Computed properties of MgCoPI (Pmm2)

This crystal was built from MgCuPI (Pmm2; itself a randomly generated crystal) by replacing Cu by Co.

How was it computed?
VASP relaxed the cell in r2SCAN, with PBE PAW potentials (Mg, P, Co, I), a 500 eV cutoff, Gaussian smearing of 0.1 eV. A copy was also relaxed with PBEsol (Quantum ESPRESSO) and the machine-learned potential MACE-MPA-0.

Computing times, on virtual CPUs of a shared Intel Xeon server
Method | k-points | One run
r2SCAN (VASP) | 11×9×6 | not given
r2SCAN (GPAW) | 11×9×6 | 5 min on 8 CPUs
PBEsol (Quantum ESPRESSO) | 11×9×6 | not given
MACE-MPA-0 | n/a | under 1 s on 1 CPU
One run is the wall time to compute the 4-atom cell from scratch, at fixed geometry with those k-points, plus any analysis of its bands, orbitals and charges, which differs between methods.

A machine-learned potential finds that this structure, once disturbed, distorts and gains at least 123 meV per atom. r2SCAN tends to overstate a metal's moments. The formation energy's elemental references include the I2 molecule and orthorhombic P. The density of states is a broadened average over interpolated bands, and can be 20% or more from the value at the Fermi level itself. Bulk MgCoPI was computed with parallel spins. At its relaxed geometry under PBEsol, one antiparallel start ends within 15 meV per magnetic atom, so the true order is left open. That test may not hold for r2SCAN, which finds much larger moments.

Where are the atoms?
The crystal is orthorhombic (Pmm2). Its primitive cell in extended XYZ format, in Å:
4
Lattice="3.8437 0 0 0 -4.2916 0 0 0 -6.2485" pbc="T T T"
Mg 1.922 -2.146 -5.435
P 1.922 0 -4.2
Co 0 0 -3.024
I 0 -2.146 -1.314

What does the calculation predict?
Method | Formation energy (eV/atom) | Spin moment per atom (μB) | Volume per atom (Å³) | Density of states at E_F (states/eV per atom)
r2SCAN | −0.356 | 0.61 | 25.77 | 0.27
PBEsol | −0.168 | 0.42 | 23.65 | 0.66
MACE-MPA-0 | −0.200 | n/a | 24.53 | n/a

It has no band gap in r2SCAN, and the states at the Fermi level are mainly Co d.

What is known of its stability?
At 0 K, MACE-MPA-0 finds it unstable, with imaginary vibration at the zone centre (down to 41i cm⁻¹).